Relaxed structures: R3m NiS(11-20) on R-3m RbErS2(10-14)

8 cells of NiS(11-20) on 4 of RbErS2(10-14), with [1-102] along [4-40-1]; the film is strained by +2.9% and +1.4% in the plane and −1.4% along its normal. The learned potential PET-MAD placed the film on the substrate, for up to three pairs of terminations. DFT then relaxed up to 6 Å on each side of the interface, with the rest of the substrate held and the rest of the film rigid, and the same atoms of each slab alone.

The interface (28 Er, 72 Ni, 28 Rb and 128 S atoms), relaxed in r2SCAN+rVV10:
256
Lattice="7.9986 8.9001 0 -7.9986 8.9001 0 0 0 48" pbc="T T F"
Rb -3.993 6.866 7.213
Rb 0.006 6.866 7.213
Rb 4.005 6.866 7.213
Rb 0.006 15.766 7.213
S -5.997 9.522 7.261
S -1.998 9.522 7.261
S 2.002 9.522 7.261
S 6.001 9.522 7.261
Er 0 2.354 7.705
S -1.999 4.267 7.692
S 2.001 4.267 7.692
Er -3.999 11.254 7.705
Er 0 11.254 7.705
Er 3.999 11.254 7.705
S -1.998 13.167 7.692
S 2.001 13.167 7.692
S 0.001 2.446 10.35
Rb -5.997 8.732 10.444
Rb -1.997 8.732 10.444
Rb 2.002 8.732 10.444
Rb 6.001 8.732 10.444
S -3.999 11.346 10.35
S 0.001 11.346 10.35
S 4 11.346 10.35
Er -2 4.362 10.456
Er 1.999 4.362 10.456
Er -2 13.262 10.456
Er 1.999 13.262 10.456
S -3.999 6.201 10.666
S 0 6.201 10.666
S 3.999 6.201 10.666
S 0 15.101 10.666
S -2 4.314 13.242
S 2 4.314 13.242
S -2 13.214 13.242
S 2 13.214 13.242
Rb 0 1.712 13.471
Er -3.999 6.162 13.471
Er 0 6.162 13.471
Er 3.999 6.162 13.471
Rb -3.999 10.612 13.471
Rb 0 10.612 13.471
Rb 3.999 10.612 13.471
Er 0 15.062 13.471
S -5.999 8.009 13.7
S -2 8.009 13.7
S 2 8.01 13.7
S 5.999 8.009 13.7
S -3.999 6.111 16.203
S 0 6.111 16.203
S 3.999 6.111 16.203
S 0 15.011 16.203
Rb -2 3.509 16.432
Rb 2 3.509 16.432
Er -5.999 7.959 16.432
Er -2 7.959 16.432
Er 2 7.959 16.432
Er 5.999 7.959 16.432
Rb -2 12.409 16.432
Rb 2 12.409 16.432
S 0 0.907 16.661
S -3.999 9.807 16.661
S 0 9.807 16.661
S 3.999 9.807 16.661
S -5.999 7.908 19.164
S -2 7.908 19.164
S 2 7.908 19.164
S 5.999 7.908 19.164
Er 0 0.856 19.393
Rb -3.999 5.306 19.393
Rb 0 5.306 19.393
Rb 3.999 5.306 19.393
Er -3.999 9.756 19.393
Er 0 9.756 19.393
Er 3.999 9.756 19.393
Rb 0 14.206 19.393
S -2 2.704 19.622
S 2 2.704 19.622
S -2 11.604 19.622
S 2 11.604 19.622
S -4.013 9.693 22.133
S 0.016 9.697 22.123
S 4.035 9.704 22.124
S 0.011 0.801 22.152
Er -1.964 2.639 22.346
Rb 2.008 7.132 22.335
Rb -1.977 7.156 22.286
Er -2.004 11.51 22.343
Er 2.001 11.503 22.339
Er 2.025 2.643 22.358
Rb -5.991 7.131 22.438
S -3.996 4.499 22.505
S 0.028 4.505 22.526
Rb 6.023 7.111 22.491
S 4.038 4.505 22.596
S 0.004 13.38 22.649
S -2.049 11.425 24.991
S 2.096 11.482 25.026
S -1.944 2.71 25.089
S 1.98 2.66 25.075
Er -3.92 4.462 25.101
Er 0.059 4.599 25.171
Er 3.968 4.429 25.286
S -2.025 6.327 25.286
Er -0.005 13.082 25.298
S 2.096 6.311 25.411
Rb 4.064 8.946 25.372
Rb -0.033 0.209 25.506
S 1.944 14.987 25.606
Rb 0.044 8.896 25.74
Rb -4.055 9.002 25.691
S -1.87 14.985 25.92
Ni 1.97 14.873 27.834
Ni -1.179 15.716 27.921
S -0.384 11.469 28.015
S -3.521 12.419 28.045
S 1.442 4.503 28.185
S -1.544 5.57 28.192
S -4.187 6.913 28.194
S 5.686 8.742 28.156
S 2.658 10.192 28.156
S 0.706 16.576 28.272
Ni -2.349 10.628 28.532
Ni 3.646 8.296 28.729
Ni -0.509 3.787 28.86
Ni -3.547 4.999 28.853
Ni -5.406 11.702 28.932
Ni 0.671 9.766 29.02
S 1.605 7.796 29.32
S -4.229 9.91 29.321
S 0.64 2.006 29.432
S -2.513 3.098 29.394
S -1.366 8.866 29.401
S 2.205 13.38 29.536
S 3.988 6.428 29.733
S -0.962 14.502 29.708
Ni -2.933 13.439 29.929
Ni -1.397 6.718 30.037
Ni 5.69 9.885 30.01
Ni -0.238 12.393 30.021
Ni 1.825 5.611 30.078
Ni -4.252 7.849 30.111
Ni -7.269 8.819 30.073
Ni 2.768 11.227 30.069
S -0.248 5.221 31.126
Ni -2.904 9.826 31.066
S 0.825 10.786 31.219
Ni 0.774 14.356 31.211
Ni -1.414 3.266 31.302
S 2.734 3.986 31.332
S -3.231 6.334 31.344
Ni 5.632 6.527 31.292
S -6.184 7.434 31.32
Ni 2.702 7.65 31.273
S 6.76 8.492 31.28
S 3.799 9.657 31.293
S -2.116 11.863 31.277
Ni 3.574 13.342 31.316
Ni 1.585 2.124 31.398
Ni -0.38 8.893 31.363
Ni 1.83 5.634 32.523
Ni -1.145 6.777 32.494
Ni -4.192 7.962 32.523
Ni -7.251 8.999 32.53
Ni 5.789 10.11 32.476
Ni 2.827 11.234 32.505
Ni -0.198 12.357 32.476
Ni -3.222 13.391 32.466
S -0.25 2.234 32.824
S 3.834 6.657 32.848
S 0.839 7.783 32.782
S -2.174 8.857 32.843
S 4.797 12.268 32.779
S -5.3 9.946 32.912
S 1.783 13.304 32.856
S -1.22 14.411 32.868
S 1.801 4.439 34.367
S -1.199 5.552 34.367
S -4.198 6.664 34.367
S 5.8 8.889 34.367
S 2.801 10.002 34.367
S -0.199 11.114 34.367
S -3.198 12.227 34.367
S 0.801 16.677 34.367
Ni -0.206 3.435 34.7
Ni -3.205 4.547 34.7
Ni 3.794 7.885 34.7
Ni 0.794 8.997 34.7
Ni -2.205 10.11 34.7
Ni -5.205 11.222 34.7
Ni 1.794 14.56 34.7
Ni -1.205 15.672 34.7
S 0.809 1.851 35.935
S -2.19 2.964 35.935
Ni 3.566 4.356 35.935
Ni 0.566 5.468 35.935
S 4.809 6.302 35.935
Ni -2.433 6.581 35.935
S 1.809 7.414 35.935
Ni -5.433 7.693 35.935
S -1.19 8.527 35.935
Ni 7.565 8.806 35.935
S -4.19 9.639 35.935
Ni 4.566 9.918 35.935
Ni 1.566 11.031 35.935
Ni -1.433 12.143 35.935
S 2.809 12.977 35.935
S -0.19 14.089 35.935
Ni -0.253 3.442 37.152
Ni -3.253 4.555 37.152
Ni 3.746 7.893 37.152
Ni 0.747 9.005 37.152
Ni -2.253 10.118 37.152
Ni -5.252 11.23 37.152
Ni 1.746 14.568 37.152
Ni -1.253 15.68 37.152
S 1.906 4.448 37.466
S -1.093 5.56 37.466
S -4.093 6.673 37.466
S 5.905 8.898 37.466
S 2.906 10.01 37.466
S -0.093 11.123 37.466
S -3.093 12.235 37.466
S 0.906 16.685 37.466
S -0.555 2.554 39.163
S 3.444 7.004 39.163
S 0.445 8.117 39.163
S -2.555 9.229 39.163
S -5.554 10.342 39.163
S 4.444 12.567 39.163
S 1.445 13.68 39.163
S -1.555 14.792 39.163
Ni 2.332 5.218 39.458
Ni -0.668 6.331 39.458
Ni -3.667 7.443 39.458
Ni -6.666 8.556 39.458
Ni 6.331 9.668 39.458
Ni 3.332 10.781 39.458
Ni 0.332 11.893 39.458
Ni -2.667 13.006 39.458
Ni 1.371 3.074 40.018
Ni -1.629 4.187 40.018
Ni -4.628 5.299 40.018
Ni 5.37 7.524 40.018
Ni 2.37 8.637 40.018
Ni -0.629 9.749 40.018
Ni -3.628 10.862 40.018
Ni 0.371 15.312 40.018
S 3.423 3.834 40.76
S 0.424 4.946 40.76
S -2.576 6.059 40.76
S -5.575 7.171 40.76
S 7.423 8.284 40.76
S 4.423 9.396 40.76
S 1.424 10.509 40.76
S -1.576 11.621 40.76

The strained slab of R3m NiS(11-20) alone (72 Ni and 72 S atoms), relaxed in r2SCAN+rVV10:
144
Lattice="7.9986 8.9001 0 -7.9986 8.9001 0 0 0 25.92" pbc="T T F"
S 1.632 4.534 6.641
S -1.358 5.646 6.639
S -4.362 6.757 6.644
S 5.638 8.98 6.637
S 2.64 10.095 6.646
S -0.37 11.203 6.639
S -3.358 12.319 6.638
S 0.644 16.775 6.646
Ni -3.322 4.962 7.305
Ni 0.679 9.425 7.344
Ni -5.328 11.635 7.289
Ni -1.319 16.09 7.315
Ni -0.311 3.893 7.421
Ni 3.685 8.325 7.379
Ni -2.324 10.55 7.388
Ni 1.688 15.01 7.404
S -2.286 3.157 7.943
S -4.292 9.832 7.947
S -0.281 14.284 7.944
S 0.74 2.066 7.965
S 4.736 6.504 7.951
S 1.724 7.613 7.955
S -1.272 8.729 7.954
S 2.74 13.182 7.957
Ni 1.674 5.523 8.589
Ni -1.309 6.644 8.585
Ni -4.323 7.748 8.592
Ni -7.311 8.876 8.589
Ni 5.671 9.972 8.585
Ni 2.696 11.095 8.589
Ni -0.333 12.199 8.585
Ni -3.299 13.32 8.586
S 2.795 4.074 9.808
S -0.22 5.178 9.808
S -3.208 6.296 9.813
S -6.222 7.407 9.809
S 6.785 8.522 9.807
S 3.784 9.631 9.819
S 0.786 10.748 9.801
S -2.224 11.854 9.813
Ni 1.708 2.135 9.908
Ni -1.381 3.281 9.919
Ni 5.679 6.595 9.913
Ni 2.648 7.717 9.919
Ni -0.329 8.826 9.913
Ni -3.372 9.948 9.918
Ni 3.689 13.265 9.914
Ni 0.625 14.406 9.918
Ni -1.159 6.767 11.047
Ni -7.163 8.997 11.05
Ni -3.16 13.441 11.048
Ni 1.855 5.647 11.052
Ni -4.145 7.873 11.054
Ni 5.849 10.098 11.05
Ni 2.84 11.217 11.05
Ni -0.145 12.324 11.051
S -0.153 2.212 11.361
S 3.848 6.658 11.372
S 0.837 7.753 11.388
S -2.152 8.89 11.364
S -5.164 9.967 11.404
S 4.837 12.202 11.398
S 1.846 13.339 11.364
S -1.16 14.427 11.391
S 1.851 4.431 12.918
S -1.149 5.544 12.918
S -4.148 6.657 12.918
S 5.85 8.882 12.918
S 2.851 9.994 12.918
S -0.149 11.107 12.918
S -3.148 12.219 12.918
S 0.851 16.669 12.918
Ni -0.156 3.427 13.25
Ni -3.155 4.54 13.25
Ni 3.844 7.877 13.25
Ni 0.844 8.99 13.25
Ni -2.155 10.102 13.25
Ni -5.155 11.215 13.25
Ni 1.844 14.552 13.25
Ni -1.155 15.665 13.25
S 0.859 1.844 14.486
S -2.14 2.956 14.486
Ni 3.616 4.348 14.486
Ni 0.616 5.46 14.486
S 4.859 6.294 14.486
Ni -2.383 6.573 14.486
S 1.859 7.407 14.486
Ni -5.383 7.686 14.486
S -1.14 8.519 14.486
Ni 7.615 8.798 14.486
S -4.14 9.632 14.486
Ni 4.615 9.911 14.486
Ni 1.616 11.023 14.486
Ni -1.383 12.136 14.486
S 2.859 12.969 14.486
S -0.14 14.082 14.486
Ni -0.203 3.435 15.702
Ni -3.203 4.547 15.702
Ni 3.796 7.885 15.702
Ni 0.796 8.998 15.702
Ni -2.203 10.11 15.702
Ni -5.203 11.223 15.702
Ni 1.796 14.56 15.702
Ni -1.203 15.672 15.702
S 1.956 4.44 16.017
S -1.043 5.553 16.017
S -4.043 6.665 16.017
S 5.955 8.89 16.017
S 2.956 10.003 16.017
S -0.043 11.115 16.017
S -3.043 12.228 16.017
S 0.956 16.678 16.017
S -0.505 2.547 17.713
S 3.494 6.997 17.713
S 0.495 8.109 17.713
S -2.505 9.222 17.713
S -5.504 10.334 17.713
S 4.494 12.559 17.713
S 1.495 13.672 17.713
S -1.505 14.784 17.713
Ni 2.382 5.211 18.008
Ni -0.618 6.323 18.008
Ni -3.617 7.436 18.008
Ni -6.617 8.548 18.008
Ni 6.381 9.661 18.008
Ni 3.382 10.773 18.008
Ni 0.382 11.886 18.008
Ni -2.617 12.998 18.008
Ni 1.421 3.067 18.568
Ni -1.579 4.179 18.568
Ni -4.578 5.292 18.568
Ni 5.42 7.517 18.568
Ni 2.42 8.629 18.568
Ni -0.579 9.742 18.568
Ni -3.578 10.854 18.568
Ni 0.421 15.304 18.568
S 0.474 4.939 19.311
S -2.526 6.051 19.311
S -5.525 7.164 19.311
S 4.473 9.389 19.311
S 1.474 10.501 19.311
S -1.526 11.614 19.311
S -4.525 12.726 19.311
S -0.526 17.176 19.311

The interface (28 Er, 72 Ni, 28 Rb and 128 S atoms), relaxed in r2SCAN+rVV10:
256
Lattice="7.9986 8.9001 0 -7.9986 8.9001 0 0 0 48" pbc="T T F"
Rb -3.993 6.866 7.289
Rb 0.006 6.866 7.289
Rb 4.005 6.866 7.289
S -5.997 9.522 7.338
S -1.998 9.522 7.338
S 2.002 9.522 7.338
S 6.001 9.522 7.338
Rb 0.006 15.766 7.289
Er 0 2.354 7.781
S -1.999 4.267 7.768
S 2.001 4.267 7.768
Er -3.999 11.254 7.781
Er 0 11.254 7.781
Er 3.999 11.254 7.781
S -1.998 13.167 7.768
S 2.001 13.167 7.768
S 0.001 2.446 10.427
S -3.999 11.346 10.427
S 0.001 11.346 10.427
S 4 11.346 10.427
Er -2 4.362 10.532
Er 1.999 4.362 10.532
Rb -5.997 8.732 10.521
Rb -1.997 8.732 10.521
Rb 2.002 8.732 10.521
Rb 6.001 8.732 10.521
Er -2 13.262 10.532
Er 1.999 13.262 10.532
S -3.999 6.201 10.742
S 0 6.201 10.742
S 3.999 6.201 10.742
S 0 15.101 10.742
S -2 4.314 13.319
S 2 4.314 13.319
S -2 13.214 13.319
S 2 13.214 13.319
Rb 0 1.712 13.548
Er -3.999 6.162 13.548
Er 0 6.162 13.548
Er 3.999 6.162 13.548
Rb -3.999 10.612 13.548
Rb 0 10.612 13.548
Rb 3.999 10.612 13.548
Er 0 15.062 13.548
S -5.999 8.009 13.777
S -2 8.009 13.777
S 2 8.01 13.777
S 5.999 8.009 13.777
S -3.999 6.111 16.28
S 0 6.111 16.28
S 3.999 6.111 16.28
S 0 15.011 16.28
Rb -2 3.509 16.508
Rb 2 3.509 16.508
Er -5.999 7.959 16.508
Er -2 7.959 16.508
Er 2 7.959 16.508
Er 5.999 7.959 16.508
Rb -2 12.409 16.508
Rb 2 12.409 16.508
S 0 0.907 16.738
S -3.999 9.807 16.738
S 0 9.807 16.738
S 3.999 9.807 16.738
S -5.999 7.908 19.24
S -2 7.908 19.24
S 2 7.908 19.24
S 5.999 7.908 19.24
Er 0 0.856 19.469
Rb -3.999 5.306 19.469
Rb 0 5.306 19.469
Rb 3.999 5.306 19.469
Er -3.999 9.756 19.469
Er 0 9.756 19.469
Er 3.999 9.756 19.469
Rb 0 14.206 19.469
S -2 2.704 19.698
S 2 2.704 19.698
S -2 11.604 19.698
S 2 11.604 19.698
S 0.015 0.843 22.202
S -0.031 9.735 22.209
S 3.95 9.716 22.217
S -3.977 9.751 22.203
Er -2.021 2.619 22.412
Er 2 2.656 22.43
Rb -6.019 7.169 22.358
Er -2.006 11.614 22.446
Er 1.971 11.568 22.436
Rb -2.032 7.112 22.486
S -4.005 4.51 22.597
Rb 1.981 7.169 22.558
Rb 6.022 7.234 22.587
S -0.028 13.464 22.626
S -0.002 4.521 22.735
S 3.982 4.599 22.732
S -2.123 2.51 25.053
S 2.06 2.589 25.114
S 1.908 11.598 25.176
S -1.969 11.654 25.168
Er 3.904 13.372 25.251
Er 0.038 13.528 25.321
S 2.041 15.251 25.345
Er -0.078 4.203 25.387
Rb -0.13 8.946 25.369
Rb -3.906 8.971 25.427
Er -3.992 13.348 25.412
S -1.952 6.084 25.708
S -2.052 15.38 25.812
Rb 3.835 9.023 25.864
Rb 0.104 0.119 26.095
S 1.882 6.198 26.223
Ni -1.924 5.11 27.761
S -1.08 3.108 28.01
S -1.944 8.829 28.097
S -3.067 13.63 28.055
S 0.163 14.489 28.077
S 1.919 3.946 28.209
S -4.116 4.978 28.227
Ni 0.553 5.7 28.243
S -5.069 7.968 28.236
S 1.011 9.229 28.219
Ni -1.736 15.658 28.246
Ni 3.063 5.971 28.323
S 3.889 10.599 28.693
Ni -0.617 10.503 28.787
Ni -3.782 9.611 29.061
Ni 2.179 14.92 29.087
Ni -3.339 6.868 29.189
Ni 6.047 10.522 29.25
Ni 2.743 12.398 29.162
Ni 0.561 2.669 29.295
Ni -0.294 7.793 29.303
Ni -1.121 13.186 29.285
S 4.419 7.307 29.408
S 7.081 8.555 29.363
Ni 2.82 8.798 29.411
Ni -4.292 12.301 29.377
Ni -6.717 8.331 29.583
S -1.402 5.882 29.675
S 0.658 11.984 29.674
S 1.589 6.831 29.822
S -2.46 11.239 29.839
S -5.733 10.289 29.884
S 1.668 15.676 31.149
S -3.384 7.954 31.218
S 5.66 11.366 31.208
S -1.311 14.458 31.236
S 0.556 3.601 31.274
S 3.63 4.496 31.313
S -0.362 8.968 31.301
S 2.722 9.955 31.353
Ni -0.496 16.641 31.489
Ni -1.472 4.553 31.575
Ni 1.587 5.578 31.645
Ni 4.581 6.553 31.551
Ni 0.606 11.029 31.637
Ni 3.504 12.109 31.619
Ni -5.458 8.973 31.662
Ni -2.43 9.996 31.653
S -3.508 4.921 32.675
S 5.581 8.211 32.721
Ni -0.655 2.459 32.802
Ni -4.63 6.889 32.77
Ni -1.658 7.971 32.839
S -7.49 9.362 32.774
Ni 4.456 10.159 32.792
S 1.595 12.689 32.798
Ni -2.609 13.508 32.835
Ni 0.389 14.645 32.752
Ni 2.34 3.523 32.855
S -0.452 6.061 32.874
S 2.602 7.13 32.89
Ni 1.365 9.047 32.868
S -4.426 10.494 32.906
S -1.4 11.58 32.874
Ni -1.434 4.447 34.071
Ni 1.566 5.56 34.071
Ni 4.565 6.673 34.071
Ni -5.433 8.898 34.071
Ni -2.434 10.01 34.071
Ni 0.566 11.123 34.071
Ni 3.565 12.235 34.071
Ni -0.434 16.685 34.071
S 0.575 3.441 34.401
S 3.574 4.553 34.401
S -3.425 7.891 34.401
S -0.425 9.003 34.401
S 2.574 10.116 34.401
S 5.574 11.228 34.401
S -1.425 14.566 34.401
S 1.575 15.678 34.401
S -1.426 5.666 35.937
S 1.573 6.779 35.937
S 4.573 7.891 35.937
S 7.572 9.004 35.937
S -5.425 10.116 35.937
S -2.426 11.229 35.937
S 0.574 12.341 35.937
S 3.573 13.454 35.937
Ni 0.566 2.209 36.271
Ni -3.434 6.659 36.271
Ni -0.434 7.771 36.271
Ni 2.565 8.884 36.271
Ni 5.565 9.996 36.271
Ni -4.433 12.221 36.271
Ni -1.434 13.334 36.271
Ni 1.566 14.446 36.271
Ni -2.61 4.604 37.403
Ni 0.39 5.716 37.403
Ni 3.389 6.829 37.403
Ni 6.388 7.941 37.403
Ni -6.609 9.054 37.403
Ni -3.61 10.166 37.403
Ni -0.61 11.279 37.403
Ni 2.389 12.391 37.403
S -1.457 2.696 37.48
S 1.542 3.809 37.48
S -5.456 7.146 37.48
S -2.457 8.259 37.48
S 0.543 9.371 37.48
S 3.542 10.484 37.48
S -3.457 13.822 37.48
S -0.457 14.934 37.48
Ni 0.435 2.412 38.745
Ni -3.564 6.862 38.745
Ni -0.565 7.974 38.745
Ni 2.435 9.086 38.745
Ni 5.434 10.199 38.745
Ni -4.564 12.424 38.745
Ni -1.565 13.537 38.745
Ni 1.435 14.649 38.745
S -3.46 4.787 39.404
S -0.461 5.899 39.404
S 2.539 7.012 39.404
S 5.538 8.124 39.404
S -7.46 9.237 39.404
S -4.46 10.349 39.404
S -1.461 11.462 39.404
S 1.539 12.574 39.404
Ni -1.55 4.159 40.123
Ni 1.45 5.271 40.123
Ni 4.449 6.384 40.123
Ni -5.549 8.609 40.123
Ni -2.549 9.721 40.123
Ni 0.45 10.834 40.123
Ni 3.45 11.946 40.123
Ni -0.55 16.396 40.123
S 0.414 3.432 40.676
S 3.414 4.545 40.676
S -3.585 7.882 40.676
S -0.585 8.995 40.676
S 2.414 10.107 40.676
S 5.413 11.22 40.676
S -1.585 14.557 40.676
S 1.414 15.67 40.676

The strained slab of R3m NiS(11-20) alone (72 Ni and 72 S atoms), relaxed in r2SCAN+rVV10:
144
Lattice="7.9986 8.9001 0 -7.9986 8.9001 0 0 0 25.92" pbc="T T F"
S 2.167 4.209 6.552
S -1.832 8.659 6.55
S 4.166 10.884 6.551
S 0.167 15.334 6.551
S -0.726 2.803 6.811
S -4.724 7.253 6.812
S 1.275 9.477 6.812
S -2.726 13.93 6.811
Ni -2.8 3.761 7.377
Ni 0.13 4.792 7.41
Ni 3.2 5.987 7.378
Ni 6.13 7.019 7.407
Ni -6.797 8.211 7.378
Ni -3.869 9.243 7.408
Ni -0.798 10.437 7.377
Ni 2.129 11.468 7.408
Ni -0.101 8.193 7.938
Ni 5.898 10.417 7.938
Ni -4.098 12.643 7.938
Ni 1.9 14.868 7.938
Ni 1.284 2.793 7.969
Ni -2.714 7.244 7.969
Ni 3.284 9.469 7.969
Ni -0.717 13.919 7.969
S 1.205 6.46 8.243
S 7.205 8.686 8.243
S -2.793 10.911 8.242
S 3.205 13.135 8.243
S -1.77 5.374 8.308
S 4.231 7.599 8.308
S -5.768 9.825 8.308
S 0.231 12.05 8.308
S 3.703 4.585 9.948
S -0.296 9.035 9.948
S 5.702 11.259 9.948
S 1.704 15.709 9.948
S 0.75 3.467 9.967
S -3.249 7.917 9.967
S 2.75 10.142 9.967
S -1.25 14.593 9.967
Ni -1.475 4.441 10.297
Ni 1.516 5.557 10.286
Ni 4.524 6.666 10.297
Ni -5.474 8.891 10.297
Ni -2.482 10.007 10.286
Ni 0.525 11.116 10.297
Ni 3.516 12.232 10.287
Ni -0.483 16.682 10.286
Ni -0.591 2.432 11.473
Ni 2.409 3.548 11.5
S -3.451 4.93 11.478
S -0.449 6.041 11.484
Ni -4.591 6.882 11.473
S 2.548 7.155 11.478
Ni -1.59 7.998 11.5
S 5.551 8.266 11.484
Ni 1.408 9.107 11.473
S -7.45 9.38 11.478
Ni 4.409 10.223 11.5
S -4.448 10.491 11.483
S -1.452 11.605 11.478
S 1.551 12.716 11.484
Ni -2.591 13.557 11.473
Ni 0.41 14.674 11.5
Ni -1.424 4.474 12.75
Ni 1.576 5.587 12.75
Ni 4.575 6.699 12.75
Ni -5.423 8.924 12.75
Ni -2.424 10.037 12.75
Ni 0.576 11.149 12.75
Ni 3.575 12.262 12.75
Ni -0.424 16.712 12.75
S 0.585 3.467 13.08
S 3.584 4.58 13.08
S -3.414 7.917 13.08
S -0.415 9.03 13.08
S 2.584 10.143 13.08
S 5.584 11.255 13.08
S -1.415 14.592 13.08
S 1.585 15.705 13.08
S -1.416 5.693 14.615
S 1.583 6.805 14.615
S 4.583 7.918 14.615
S 7.582 9.03 14.615
S -5.415 10.143 14.615
S -2.416 11.255 14.615
S 0.584 12.368 14.615
S 3.583 13.48 14.615
Ni 0.576 2.235 14.95
Ni -3.423 6.685 14.95
Ni -0.424 7.798 14.95
Ni 2.576 8.91 14.95
Ni 5.575 10.023 14.95
Ni -4.423 12.248 14.95
Ni -1.424 13.36 14.95
Ni 1.576 14.473 14.95
Ni -2.6 4.63 16.081
Ni 0.4 5.743 16.081
Ni 3.399 6.856 16.081
Ni 6.399 7.968 16.081
Ni -6.599 9.081 16.081
Ni -3.6 10.193 16.081
Ni -0.6 11.306 16.081
Ni 2.399 12.418 16.081
S -1.447 2.723 16.159
S 1.552 3.836 16.159
S -5.446 7.173 16.159
S -2.447 8.286 16.159
S 0.553 9.398 16.159
S 3.552 10.511 16.159
S -3.447 13.848 16.159
S -0.447 14.961 16.159
Ni 0.445 2.438 17.424
Ni -3.554 6.888 17.424
Ni -0.555 8.001 17.424
Ni 2.445 9.113 17.424
Ni 5.444 10.226 17.424
Ni -4.554 12.451 17.424
Ni -1.555 13.563 17.424
Ni 1.445 14.676 17.424
S -3.45 4.813 18.083
S -0.451 5.926 18.083
S 2.549 7.038 18.083
S 5.548 8.151 18.083
S -7.449 9.263 18.083
S -4.45 10.376 18.083
S -1.45 11.488 18.083
S 1.549 12.601 18.083
Ni -1.54 4.185 18.801
Ni 1.46 5.298 18.801
Ni 4.459 6.41 18.801
Ni -5.539 8.635 18.801
Ni -2.539 9.748 18.801
Ni 0.46 10.861 18.801
Ni 3.46 11.973 18.801
Ni -0.54 16.423 18.801
S 0.424 3.459 19.355
S 3.424 4.572 19.355
S -3.575 7.909 19.355
S -0.575 9.022 19.355
S 2.424 10.134 19.355
S 5.424 11.247 19.355
S -1.575 14.584 19.355
S 1.424 15.697 19.355
